Relaxed structures from a DFT study of interstitial H in a stack of monoclinic ZrO2(010) between TiN(001) electrodes with 5.5 more O per nm²

They can include metastable forms and reference structures, such as a clean host or a free molecule. Learned potentials proposed many of the starting structures, and made any amorphous part.

A periodic cell (HN60O124Ti60Zr56), relaxed in r2SCAN:
301
Lattice="10.6607 0 0 3.6445 10.1684 0 0.5174 -0.2549 30.6042" pbc="T T T"
Ti 5.839 7.707 0.009
N 4.841 1.32 0.146
N 11.252 2.255 0.115
N 11.964 6.396 0.142
Ti 9.871 6.652 0.056
N 6.124 9.847 0.109
N 8.941 0.412 0.198
N 7.217 3.04 0.159
N 3.057 3.885 0.191
N 5.414 5.627 0.192
N 7.849 7.24 0.233
N 3.68 8.137 0.198
N 10.23 8.953 0.226
N 9.569 4.7 0.252
Ti 11.33 2.146 2.135
N 0.364 0.08 2.224
Ti 8.981 0.51 2.202
N 6.884 0.93 2.194
Ti 4.795 1.348 2.181
N 2.737 1.762 2.196
N 9.265 2.59 2.198
Ti 7.205 3.027 2.215
N 5.124 3.469 2.17
Ti 3.047 3.832 2.221
N 11.66 4.281 2.166
N 7.506 5.147 2.226
N 3.376 6.017 2.181
Ti 11.98 6.409 2.239
N 9.911 6.827 2.224
N 5.765 7.722 2.198
Ti 3.69 8.182 2.219
N 12.278 8.533 2.205
N 8.148 9.394 2.16
Ti 6.048 9.884 2.174
Ti 9.584 4.656 2.259
Ti 5.437 5.585 2.256
Ti 7.839 7.264 2.277
Ti 10.236 8.993 2.256
Ti 6.889 0.95 4.341
N 4.807 1.348 4.315
Ti 2.739 1.751 4.333
N 11.339 2.175 4.323
Ti 9.28 2.597 4.347
N 7.206 3.039 4.329
Ti 5.122 3.454 4.329
N 3.064 3.871 4.327
Ti 11.67 4.245 4.302
N 5.447 5.589 4.338
Ti 3.39 6.001 4.306
N 12.034 6.294 4.26
Ti 5.756 7.722 4.323
N 10.146 9.072 4.284
Ti 8.122 9.415 4.285
N 6.065 9.823 4.323
Ti 0.357 0.098 4.376
N 8.948 0.487 4.351
N 9.595 4.72 4.351
Ti 7.508 5.132 4.35
Ti 9.929 6.849 4.361
N 7.836 7.27 4.358
N 3.679 8.134 4.35
Ti 12.254 8.529 4.378
H 11.1 7.684 5.37
Ti 4.798 1.306 6.447
N 2.751 1.76 6.449
Ti 7.23 3.028 6.432
Ti 3.048 3.889 6.45
Ti 5.435 5.622 6.434
Ti 11.979 6.412 6.423
Ti 7.815 7.307 6.447
Ti 10.184 8.982 6.441
N 8.134 9.393 6.445
N 0.344 0.085 6.514
Ti 8.951 0.539 6.477
N 6.88 0.918 6.486
Ti 11.348 2.195 6.499
N 9.282 2.601 6.487
N 5.141 3.465 6.453
N 11.665 4.3 6.489
Ti 9.599 4.67 6.456
N 7.512 5.151 6.468
N 3.371 6.013 6.48
N 5.747 7.715 6.495
Ti 3.688 8.109 6.461
Ti 6.073 9.818 6.494
N 9.84 6.778 6.565
N 12.33 8.613 6.583
N 4.854 1.417 8.416
N 3.122 3.852 8.439
N 5.468 5.571 8.43
N 11.965 6.451 8.418
N 5.962 9.831 8.446
N 11.389 2.165 8.482
N 7.217 3.029 8.518
N 9.568 4.671 8.482
N 7.843 7.276 8.527
N 10.171 8.956 8.473
N 8.921 0.567 8.615
Ti 5.15 3.477 8.585
N 3.669 8.109 8.598
Ti 6.885 0.974 8.7
Ti 7.457 5.161 8.739
Ti 9.923 6.724 8.656
Ti 12.253 8.499 8.685
Ti 0.314 0.152 8.758
Ti 5.707 7.746 8.815
Ti 3.34 5.999 8.927
Ti 2.893 1.631 9.035
Ti 11.758 4.253 8.981
Ti 9.315 2.694 9.072
Ti 8.275 9.192 9.079
O 3.71 0.39 10.291
O 2.089 5.166 10.35
O 5.089 3.394 10.533
O 10.661 3.557 10.489
O 10.144 6.251 10.526
O 6.087 8.13 10.541
O 10.733 0.541 10.641
O 6.78 0.829 10.604
O 7.463 5.064 10.556
O 4.327 6.111 10.589
O 11.995 8.596 10.581
O 2.463 2.51 10.672
O 8.915 8.615 10.769
O 8.547 2.524 10.951
Zr 8.774 0.285 11.508
Zr 3.538 4.415 11.561
Zr 9.137 4.653 11.577
Zr 6.411 2.519 11.873
Zr 11.542 2.162 11.972
Zr 10.588 7.606 11.985
Zr 7.837 9.806 12.012
Zr 5.233 7.213 12.14
O 4.899 1.307 12.834
O 3.654 6.068 12.938
O 9.093 6.283 12.852
O 10.052 1.1 12.996
O 2.179 0.948 13.103
O 2.268 3.571 13.07
O 10.343 3.636 13.108
O 4.991 3.706 13.126
O 7.672 3.716 13.109
O 12.05 8.885 13.053
O 7.474 1.123 13.152
O 4.151 8.589 13.151
O 6.734 8.592 13.179
O 11.637 6.335 13.308
O 9.394 8.828 13.25
O 6.389 6.167 13.402
Zr 13.303 7.409 14.089
Zr 3.589 2.3 14.157
Zr 8.926 2.343 14.191
Zr 8.034 7.305 14.241
Zr 6.224 4.548 14.636
Zr 11.573 4.644 14.585
Zr 5.344 9.625 14.581
Zr 10.741 9.713 14.642
O 3.439 0.575 15.285
O 8.722 0.66 15.407
O 2.53 5.723 15.368
O 7.889 5.664 15.423
O 2.139 3.204 15.682
O 4.785 3.199 15.671
O 7.467 3.175 15.734
O 10.15 3.248 15.671
O 3.901 8.304 15.677
O 6.565 8.293 15.744
O 9.254 8.29 15.725
O 11.908 8.322 15.699
O 0.773 0.636 15.973
O 6.068 0.644 16
O 5.242 5.685 16.046
O 10.569 5.718 16.016
Zr 3.541 4.615 16.756
Zr 8.907 4.588 16.812
Zr 8.021 9.681 16.773
Zr 13.373 9.687 16.768
Zr 6.182 2.312 17.231
Zr 11.532 2.317 17.201
Zr 5.318 7.394 17.223
Zr 10.66 7.407 17.219
O 4.461 1.231 17.921
O 9.823 1.239 17.93
O 3.605 6.317 17.929
O 8.962 6.311 17.949
O 2.292 3.701 18.251
O 4.96 3.704 18.33
O 7.629 3.698 18.287
O 10.303 3.704 18.328
O 4.107 8.797 18.331
O 6.773 8.783 18.273
O 9.436 8.797 18.34
O 12.105 8.787 18.253
O 1.808 1.226 18.65
O 7.131 1.225 18.667
O 6.273 6.314 18.68
O 11.607 6.318 18.678
Zr 3.52 2.316 19.378
Zr 8.862 2.304 19.384
Zr 8 7.396 19.389
Zr 13.332 7.402 19.384
Zr 6.233 4.595 19.83
Zr 11.563 4.601 19.823
Zr 5.381 9.681 19.826
Zr 10.707 9.677 19.828
O 3.464 0.589 20.525
O 8.791 0.589 20.528
O 2.634 5.67 20.524
O 7.96 5.668 20.531
O 2.129 3.206 20.932
O 4.794 3.2 20.872
O 10.118 3.207 20.866
O 3.945 8.284 20.874
O 6.604 8.286 20.94
O 9.272 8.281 20.878
O 11.937 8.285 20.93
O 7.462 3.207 20.965
O 0.778 0.601 21.262
O 6.133 0.584 21.287
O 5.302 5.665 21.302
O 10.622 5.668 21.294
Zr 3.572 4.588 21.994
Zr 8.899 4.586 22.008
Zr 8.039 9.671 21.993
Zr 13.382 9.68 21.986
Zr 6.188 2.32 22.433
Zr 11.51 2.333 22.423
Zr 5.342 7.388 22.445
Zr 10.663 7.395 22.423
O 4.484 1.213 23.139
O 3.615 6.303 23.148
O 8.935 6.316 23.145
O 9.801 1.221 23.179
O 2.302 3.718 23.486
O 7.653 3.706 23.542
O 10.308 3.716 23.531
O 4.089 8.771 23.52
O 6.763 8.766 23.481
O 9.428 8.777 23.53
O 12.092 8.79 23.463
O 4.978 3.696 23.551
O 1.821 1.227 23.802
O 7.154 1.26 23.877
O 6.263 6.293 23.926
O 11.626 6.308 23.876
Zr 3.519 2.302 24.576
Zr 8.89 2.325 24.636
Zr 7.97 7.363 24.603
Zr 13.304 7.369 24.584
Zr 5.311 9.722 25.01
Zr 10.676 9.71 24.969
Zr 6.272 4.56 25.099
Zr 11.598 4.617 25.074
O 3.334 0.61 25.731
O 7.917 5.715 25.829
O 8.639 0.696 25.875
O 2.614 5.681 25.873
O 3.841 8.3 26.046
O 4.829 3.128 26.078
O 2.186 3.168 26.132
O 10.213 3.272 26.051
O 9.198 8.284 26.086
O 11.886 8.381 26.087
O 6.489 8.339 26.183
O 5.878 0.536 26.335
O 11.245 0.67 26.306
O 7.524 3.237 26.305
O 10.563 5.835 26.403
O 5.195 5.603 26.463
Zr 7.894 9.654 27.204
Zr 13.315 9.675 27.235
Zr 3.609 4.418 27.273
Zr 9.074 4.666 27.266
Zr 5.122 7.336 27.52
Zr 6.214 2.114 27.552
Zr 11.561 2.253 27.631
Zr 10.583 7.641 27.584
O 4.43 1.137 28.372
O 4.201 8.923 28.464
O 10.033 3.315 28.58
O 2.063 3.785 28.628
O 12.257 8.383 28.637
O 2.085 0.809 28.663
O 7.438 0.962 28.686
O 10.208 0.979 28.692
O 5.287 3.514 28.703
O 3.896 5.992 28.664
O 9.146 8.788 28.666
O 7.777 4.839 28.768
O 10.156 6.165 28.819
O 6.576 7.61 28.794
Ti 0.763 -0.111 29.958
Ti 3.362 1.239 30.046
Ti 9.798 2.401 30.253
Ti 7.39 0.767 30.483
Ti 12.304 4.005 30.518
Ti 7.962 4.89 30.528
Ti 12.686 8.311 30.531
Ti 5.525 3.332 30.575
Ti 3.895 5.895 30.566
Ti 8.809 9.022 30.581

A periodic cell (HN60O124Ti60Zr56), relaxed in r2SCAN:
301
Lattice="10.6607 0 0 3.6445 10.1684 0 0.5174 -0.2549 30.6042" pbc="T T T"
Ti 5.819 7.741 0.004
N 4.816 1.346 0.141
N 11.213 2.299 0.105
N 11.935 6.438 0.124
Ti 9.848 6.699 0.071
N 6.107 9.876 0.099
N 8.912 0.459 0.19
N 7.183 3.078 0.153
N 3.028 3.948 0.181
N 9.541 4.729 0.24
N 5.392 5.661 0.175
N 7.823 7.281 0.22
N 3.648 8.184 0.181
N 10.203 8.983 0.225
Ti 11.294 2.194 2.102
N 0.335 0.13 2.208
Ti 8.947 0.54 2.189
N 6.853 0.965 2.187
Ti 4.773 1.393 2.173
N 2.7 1.815 2.175
N 9.235 2.628 2.189
Ti 7.173 3.066 2.206
N 5.087 3.512 2.154
Ti 3.01 3.876 2.196
N 11.628 4.33 2.155
Ti 9.551 4.706 2.238
N 7.473 5.184 2.215
Ti 5.395 5.627 2.244
N 3.344 6.063 2.168
Ti 11.955 6.458 2.238
N 9.877 6.858 2.203
N 5.734 7.765 2.177
Ti 3.667 8.235 2.201
N 12.252 8.58 2.186
N 8.122 9.431 2.166
Ti 6.028 9.923 2.175
Ti 7.8 7.299 2.267
Ti 10.191 9.029 2.258
N 8.917 0.542 4.337
Ti 6.855 0.968 4.329
N 4.769 1.401 4.281
Ti 2.689 1.823 4.303
N 11.301 2.232 4.307
Ti 9.253 2.647 4.32
N 7.171 3.08 4.311
Ti 5.084 3.509 4.304
N 3.024 3.932 4.319
Ti 11.627 4.331 4.289
N 9.554 4.758 4.341
Ti 7.49 5.19 4.342
N 5.414 5.633 4.322
Ti 3.337 6.046 4.278
N 11.94 6.46 4.323
Ti 9.874 6.866 4.282
N 7.795 7.319 4.342
Ti 5.72 7.766 4.301
N 3.654 8.178 4.328
N 10.178 9.01 4.329
Ti 8.099 9.465 4.319
N 6.027 9.879 4.289
Ti 0.312 0.146 4.351
Ti 12.247 8.589 4.356
Ti 4.764 1.443 6.37
N 2.706 1.824 6.41
Ti 7.194 3.055 6.412
N 5.11 3.518 6.431
Ti 9.554 4.636 6.441
N 7.485 5.209 6.45
Ti 5.367 5.648 6.419
Ti 12.059 6.413 6.384
N 9.822 6.929 6.395
Ti 7.706 7.337 6.397
Ti 3.672 8.144 6.44
Ti 10.168 9.108 6.393
Ti 5.975 9.901 6.399
N 0.293 0.121 6.485
Ti 8.926 0.606 6.454
N 6.849 0.983 6.481
Ti 11.318 2.265 6.537
N 9.254 2.64 6.491
Ti 3.001 3.932 6.489
N 11.622 4.352 6.462
N 3.346 6.041 6.483
N 5.703 7.759 6.473
N 12.231 8.6 6.482
N 8.074 9.479 6.454
H 10.221 6.629 7.289
N 4.798 1.485 8.365
N 5.436 5.607 8.424
N 11.834 6.565 8.415
N 5.919 9.891 8.405
N 11.358 2.133 8.472
N 7.201 3.078 8.512
N 3.13 3.873 8.456
N 9.492 4.747 8.458
N 7.78 7.385 8.483
N 10.09 9.053 8.459
Ti 8.006 9.589 8.517
N 8.877 0.593 8.616
Ti 5.127 3.487 8.592
N 3.624 8.131 8.573
Ti 12.216 8.522 8.623
Ti 0.311 0.16 8.741
Ti 6.835 0.969 8.704
Ti 7.457 5.168 8.691
Ti 5.709 7.796 8.819
Ti 2.774 1.805 9.03
Ti 3.384 6.019 8.951
Ti 9.264 2.674 9.053
Ti 11.425 4.729 9.124
Ti 9.561 7.28 9.233
O 3.797 0.312 10.194
O 2.139 5.236 10.387
O 5.118 3.41 10.548
O 10.571 3.5 10.491
O 7.54 5.2 10.518
O 6.137 8.152 10.542
O 10.713 0.512 10.632
O 6.674 0.711 10.633
O 10.371 6.011 10.566
O 4.367 6.145 10.609
O 11.993 8.548 10.553
O 2.481 2.472 10.72
O 9.121 8.172 10.788
O 8.44 2.469 10.925
Zr 8.756 0.243 11.479
Zr 3.565 4.43 11.588
Zr 9.086 4.564 11.62
Zr 8.056 9.615 11.795
Zr 6.354 2.412 11.9
Zr 11.528 2.127 11.988
Zr 5.319 7.213 12.138
Zr 10.785 7.455 12.062
O 4.814 1.178 12.759
O 9.996 1.07 12.947
O 9.197 6.194 12.886
O 3.772 6.024 12.984
O 2.304 3.577 13.075
O 5.015 3.611 13.139
O 10.365 3.572 13.135
O 7.667 3.651 13.097
O 6.865 8.632 13.119
O 12.159 8.801 13.061
O 7.453 1.05 13.173
O 4.245 8.55 13.189
O 9.536 8.737 13.214
O 2.042 1.016 13.26
O 6.471 6.151 13.387
O 11.768 6.237 13.359
Zr 3.604 2.233 14.14
Zr 13.41 7.354 14.146
Zr 8.934 2.291 14.205
Zr 8.109 7.278 14.22
Zr 6.254 4.521 14.633
Zr 11.627 4.56 14.616
Zr 5.419 9.6 14.602
Zr 10.796 9.649 14.65
O 3.497 0.536 15.304
O 8.776 0.608 15.406
O 7.938 5.625 15.405
O 2.583 5.666 15.408
O 2.175 3.145 15.697
O 7.491 3.143 15.725
O 4.817 3.159 15.671
O 10.175 3.189 15.684
O 6.639 8.237 15.73
O 3.966 8.257 15.705
O 9.318 8.251 15.709
O 11.975 8.265 15.712
O 0.824 0.575 16.012
O 6.127 0.593 16.005
O 5.291 5.648 16.046
O 10.616 5.666 16.026
Zr 3.592 4.561 16.774
Zr 8.94 4.555 16.808
Zr 8.077 9.635 16.776
Zr 13.422 9.645 16.787
Zr 6.215 2.273 17.226
Zr 11.565 2.272 17.215
Zr 5.369 7.358 17.226
Zr 10.709 7.359 17.224
O 4.499 1.191 17.922
O 9.854 1.198 17.941
O 3.664 6.274 17.947
O 9.001 6.277 17.947
O 2.328 3.662 18.26
O 4.999 3.662 18.336
O 7.662 3.663 18.28
O 10.336 3.667 18.334
O 6.812 8.748 18.268
O 12.146 8.749 18.262
O 4.15 8.757 18.341
O 9.481 8.756 18.336
O 1.842 1.191 18.663
O 7.165 1.192 18.667
O 6.321 6.276 18.678
O 11.652 6.278 18.677
Zr 3.556 2.278 19.383
Zr 8.891 2.276 19.386
Zr 8.038 7.363 19.39
Zr 13.374 7.363 19.389
Zr 6.265 4.564 19.833
Zr 11.594 4.565 19.829
Zr 5.412 9.648 19.834
Zr 10.741 9.648 19.83
O 3.495 0.557 20.529
O 8.818 0.563 20.532
O 2.661 5.639 20.532
O 7.993 5.638 20.531
O 2.16 3.173 20.935
O 4.823 3.172 20.875
O 10.145 3.179 20.87
O 3.975 8.256 20.88
O 6.637 8.253 20.938
O 9.303 8.256 20.877
O 11.969 8.256 20.931
O 7.491 3.179 20.964
O 0.804 0.573 21.263
O 6.161 0.557 21.287
O 5.33 5.638 21.299
O 10.65 5.641 21.292
Zr 3.601 4.561 21.997
Zr 8.927 4.561 22.011
Zr 8.069 9.645 21.996
Zr 13.408 9.656 21.989
Zr 6.212 2.296 22.433
Zr 11.532 2.31 22.423
Zr 5.366 7.363 22.443
Zr 10.688 7.372 22.42
O 4.509 1.19 23.142
O 3.641 6.28 23.147
O 8.959 6.294 23.142
O 9.824 1.2 23.184
O 2.323 3.699 23.487
O 5.001 3.673 23.55
O 7.673 3.687 23.541
O 10.331 3.694 23.531
O 4.111 8.749 23.518
O 6.784 8.746 23.476
O 9.451 8.754 23.53
O 12.112 8.772 23.462
O 1.847 1.205 23.795
O 7.178 1.238 23.873
O 6.286 6.273 23.922
O 11.649 6.288 23.87
Zr 3.536 2.286 24.574
Zr 8.906 2.31 24.638
Zr 7.99 7.346 24.597
Zr 13.326 7.351 24.578
Zr 5.324 9.709 25.007
Zr 10.693 9.694 24.969
Zr 6.285 4.545 25.1
Zr 11.613 4.603 25.073
O 3.345 0.596 25.73
O 7.934 5.703 25.824
O 8.646 0.685 25.878
O 2.632 5.67 25.867
O 3.859 8.288 26.041
O 4.832 3.122 26.074
O 2.195 3.155 26.131
O 10.216 3.274 26.051
O 9.214 8.27 26.087
O 11.907 8.364 26.078
O 6.505 8.322 26.169
O 5.89 0.526 26.331
O 11.255 0.668 26.291
O 7.525 3.224 26.305
O 10.588 5.828 26.402
O 5.214 5.591 26.467
Zr 7.903 9.636 27.191
Zr 13.329 9.663 27.225
Zr 3.613 4.416 27.275
Zr 9.084 4.678 27.271
Zr 6.204 2.111 27.547
Zr 5.132 7.332 27.515
Zr 11.551 2.257 27.624
Zr 10.602 7.632 27.583
O 4.422 1.12 28.364
O 4.222 8.938 28.447
O 10.017 3.319 28.577
O 2.035 3.816 28.613
O 12.256 8.404 28.636
O 2.067 0.843 28.668
O 7.424 0.986 28.697
O 10.194 0.979 28.675
O 5.256 3.516 28.691
O 7.752 4.858 28.75
O 3.89 6.009 28.653
O 9.159 8.795 28.662
O 10.125 6.174 28.81
O 6.582 7.652 28.784
Ti 0.737 -0.095 29.946
Ti 3.354 1.249 30.04
Ti 9.774 2.418 30.247
Ti 7.363 0.794 30.491
Ti 12.265 4.061 30.495
Ti 7.943 4.922 30.506
Ti 12.66 8.335 30.542
Ti 8.793 9.04 30.541
Ti 5.503 3.383 30.565
Ti 3.86 5.929 30.559

A periodic cell (HN60O124Ti60Zr56), relaxed in r2SCAN:
301
Lattice="10.6607 0 0 3.6445 10.1684 0 0.5174 -0.2549 30.6042" pbc="T T T"
Ti 5.836 7.699 0.012
N 4.845 1.309 0.148
N 11.248 2.264 0.124
Ti 9.874 6.657 0.056
N 6.123 9.845 0.109
N 8.942 0.418 0.197
N 7.22 3.037 0.162
N 3.055 3.876 0.196
N 5.409 5.623 0.199
N 11.96 6.403 0.15
N 7.847 7.235 0.232
N 3.685 8.127 0.2
N 10.231 8.944 0.224
N 9.576 4.696 0.256
Ti 11.326 2.141 2.145
N 0.368 0.079 2.224
Ti 8.979 0.5 2.198
N 6.889 0.92 2.196
Ti 4.809 1.34 2.181
N 2.741 1.749 2.197
N 9.269 2.593 2.208
Ti 7.221 3.02 2.218
N 5.129 3.457 2.168
Ti 3.04 3.817 2.222
N 11.665 4.293 2.191
N 7.503 5.14 2.228
N 3.366 6.013 2.204
Ti 11.979 6.42 2.247
N 9.901 6.824 2.216
N 5.76 7.714 2.201
Ti 3.69 8.197 2.223
N 12.283 8.543 2.193
N 8.151 9.383 2.163
Ti 6.063 9.874 2.171
Ti 9.589 4.679 2.266
Ti 5.423 5.57 2.269
Ti 7.829 7.249 2.272
Ti 10.227 8.976 2.261
Ti 6.895 0.918 4.347
N 4.817 1.328 4.315
Ti 2.744 1.724 4.33
N 11.349 2.187 4.325
N 7.211 3.029 4.329
Ti 5.142 3.436 4.328
N 3.125 3.759 4.268
Ti 11.693 4.284 4.333
N 5.433 5.586 4.346
Ti 3.35 5.988 4.338
N 11.905 6.53 4.279
Ti 9.883 6.838 4.348
Ti 5.759 7.722 4.325
N 10.208 8.966 4.345
Ti 8.141 9.392 4.289
N 6.069 9.813 4.324
Ti 0.355 0.088 4.379
N 8.958 0.501 4.351
Ti 9.278 2.585 4.35
N 9.601 4.705 4.359
Ti 7.512 5.138 4.352
N 7.824 7.266 4.359
N 3.684 8.121 4.354
Ti 12.283 8.582 4.356
H 2.19 5.139 5.341
Ti 4.808 1.297 6.449
N 2.755 1.75 6.441
Ti 7.233 3.023 6.433
Ti 3.049 3.88 6.445
Ti 5.429 5.617 6.446
Ti 12 6.381 6.428
Ti 7.811 7.299 6.448
Ti 10.178 8.98 6.44
N 0.34 0.074 6.516
Ti 8.949 0.537 6.471
N 6.887 0.917 6.487
Ti 11.347 2.194 6.51
N 9.283 2.596 6.496
N 5.145 3.457 6.45
Ti 9.604 4.668 6.464
N 7.521 5.15 6.47
N 9.896 6.826 6.491
N 5.752 7.711 6.495
Ti 3.699 8.11 6.472
N 12.278 8.553 6.494
N 8.134 9.386 6.452
Ti 6.084 9.812 6.496
N 11.622 4.247 6.626
N 3.425 6.054 6.608
N 4.864 1.397 8.416
N 3.138 3.801 8.43
N 5.486 5.552 8.439
N 11.948 6.496 8.419
N 5.969 9.818 8.444
N 11.4 2.142 8.493
N 7.224 3.023 8.519
N 9.552 4.69 8.486
N 7.849 7.273 8.52
N 10.18 8.948 8.476
N 8.922 0.551 8.607
Ti 5.149 3.469 8.586
N 3.664 8.129 8.599
Ti 6.888 0.968 8.698
Ti 7.464 5.16 8.743
Ti 9.931 6.734 8.663
Ti 12.236 8.506 8.695
Ti 0.313 0.138 8.76
Ti 5.718 7.75 8.823
Ti 11.75 4.218 8.931
Ti 3.341 6.01 8.891
Ti 2.889 1.64 9.036
Ti 9.309 2.69 9.069
Ti 8.272 9.206 9.072
O 3.709 0.393 10.289
O 2.1 5.153 10.294
O 5.086 3.393 10.532
O 10.658 3.557 10.474
O 10.142 6.262 10.522
O 6.101 8.134 10.546
O 10.729 0.536 10.643
O 6.785 0.829 10.603
O 7.461 5.061 10.562
O 4.326 6.128 10.577
O 11.998 8.596 10.578
O 2.465 2.507 10.678
O 8.916 8.624 10.764
O 8.549 2.523 10.952
Zr 8.775 0.289 11.512
Zr 3.529 4.427 11.542
Zr 9.138 4.653 11.57
Zr 6.409 2.522 11.871
Zr 11.539 2.166 11.966
Zr 10.582 7.611 11.987
Zr 7.834 9.806 12.009
Zr 5.229 7.214 12.136
O 4.896 1.308 12.829
O 9.089 6.287 12.847
O 3.646 6.073 12.927
O 10.05 1.104 12.997
O 2.174 0.954 13.103
O 2.265 3.581 13.062
O 10.341 3.639 13.103
O 4.988 3.71 13.121
O 7.67 3.718 13.107
O 4.149 8.591 13.149
O 12.046 8.888 13.05
O 7.471 1.127 13.154
O 6.732 8.596 13.179
O 9.391 8.831 13.25
O 11.633 6.339 13.305
O 6.383 6.171 13.402
Zr 3.587 2.306 14.148
Zr 13.301 7.412 14.086
Zr 8.923 2.347 14.19
Zr 8.03 7.307 14.24
Zr 6.221 4.548 14.632
Zr 11.572 4.645 14.581
Zr 5.343 9.63 14.578
Zr 10.738 9.717 14.642
O 3.439 0.579 15.28
O 8.72 0.662 15.407
O 2.53 5.725 15.363
O 7.888 5.665 15.419
O 2.137 3.207 15.678
O 4.783 3.201 15.667
O 7.465 3.177 15.733
O 10.149 3.251 15.668
O 3.899 8.306 15.675
O 6.563 8.297 15.743
O 9.252 8.292 15.724
O 11.906 8.324 15.696
O 0.773 0.637 15.973
O 6.067 0.646 16.001
O 5.241 5.686 16.045
O 10.569 5.72 16.014
Zr 3.54 4.617 16.752
Zr 8.905 4.59 16.81
Zr 8.018 9.684 16.77
Zr 13.372 9.689 16.767
Zr 6.18 2.316 17.229
Zr 11.532 2.319 17.199
Zr 5.316 7.396 17.221
Zr 10.658 7.409 17.217
O 4.459 1.234 17.919
O 9.821 1.242 17.928
O 3.602 6.32 17.926
O 8.96 6.314 17.947
O 2.292 3.703 18.249
O 4.959 3.706 18.329
O 7.628 3.7 18.286
O 10.302 3.707 18.326
O 4.106 8.799 18.331
O 6.771 8.786 18.271
O 9.435 8.8 18.339
O 12.104 8.789 18.251
O 1.806 1.228 18.65
O 7.13 1.228 18.667
O 6.272 6.317 18.68
O 11.605 6.321 18.678
Zr 3.519 2.318 19.377
Zr 8.862 2.306 19.383
Zr 7.999 7.399 19.388
Zr 13.331 7.404 19.383
Zr 6.232 4.597 19.829
Zr 11.562 4.603 19.822
Zr 5.38 9.683 19.825
Zr 10.706 9.679 19.826
O 3.464 0.591 20.524
O 8.791 0.591 20.526
O 2.635 5.672 20.522
O 7.96 5.67 20.53
O 2.129 3.208 20.932
O 4.794 3.202 20.871
O 10.117 3.208 20.865
O 3.945 8.286 20.874
O 6.603 8.288 20.941
O 9.272 8.283 20.877
O 11.937 8.288 20.929
O 7.461 3.209 20.965
O 0.778 0.603 21.262
O 6.133 0.585 21.287
O 5.302 5.666 21.303
O 10.622 5.669 21.294
Zr 3.572 4.59 21.994
Zr 8.899 4.588 22.007
Zr 8.039 9.672 21.992
Zr 13.383 9.682 21.985
Zr 6.188 2.322 22.433
Zr 11.51 2.335 22.423
Zr 5.342 7.389 22.446
Zr 10.663 7.397 22.422
O 4.484 1.215 23.138
O 3.615 6.305 23.147
O 8.935 6.317 23.144
O 9.8 1.224 23.178
O 2.303 3.719 23.487
O 7.653 3.708 23.542
O 10.308 3.717 23.531
O 4.09 8.773 23.521
O 6.763 8.767 23.482
O 9.429 8.779 23.529
O 12.093 8.792 23.463
O 4.979 3.697 23.552
O 1.82 1.229 23.804
O 7.154 1.262 23.878
O 6.262 6.295 23.928
O 11.626 6.311 23.877
Zr 3.519 2.302 24.576
Zr 8.89 2.326 24.637
Zr 7.972 7.364 24.604
Zr 13.305 7.372 24.584
Zr 5.312 9.723 25.012
Zr 10.678 9.71 24.968
Zr 6.274 4.561 25.099
Zr 11.598 4.619 25.073
O 3.335 0.611 25.732
O 7.918 5.716 25.831
O 8.641 0.696 25.876
O 2.617 5.682 25.873
O 3.843 8.301 26.048
O 4.828 3.13 26.079
O 2.187 3.17 26.136
O 10.213 3.275 26.051
O 9.203 8.285 26.084
O 11.888 8.381 26.086
O 6.492 8.339 26.187
O 5.88 0.539 26.334
O 11.247 0.67 26.308
O 7.523 3.237 26.306
O 10.567 5.836 26.405
O 5.196 5.602 26.467
Zr 7.901 9.653 27.203
Zr 13.314 9.673 27.238
Zr 3.609 4.421 27.27
Zr 9.075 4.669 27.27
Zr 5.124 7.338 27.521
Zr 6.217 2.114 27.553
Zr 11.558 2.253 27.628
Zr 10.587 7.642 27.589
O 4.432 1.135 28.374
O 4.206 8.925 28.468
O 10.032 3.315 28.579
O 2.058 3.795 28.631
O 12.261 8.383 28.637
O 2.083 0.82 28.671
O 7.44 0.962 28.687
O 10.21 0.98 28.693
O 5.287 3.512 28.706
O 3.894 5.991 28.668
O 9.146 8.784 28.665
O 7.776 4.834 28.773
O 10.151 6.161 28.819
O 6.575 7.601 28.797
Ti 0.763 -0.107 29.957
Ti 3.369 1.236 30.052
Ti 9.796 2.404 30.255
Ti 7.393 0.76 30.484
Ti 12.297 4.001 30.507
Ti 7.964 4.887 30.533
Ti 12.681 8.307 30.546
Ti 5.528 3.333 30.575
Ti 3.895 5.9 30.564
Ti 8.811 9.016 30.587
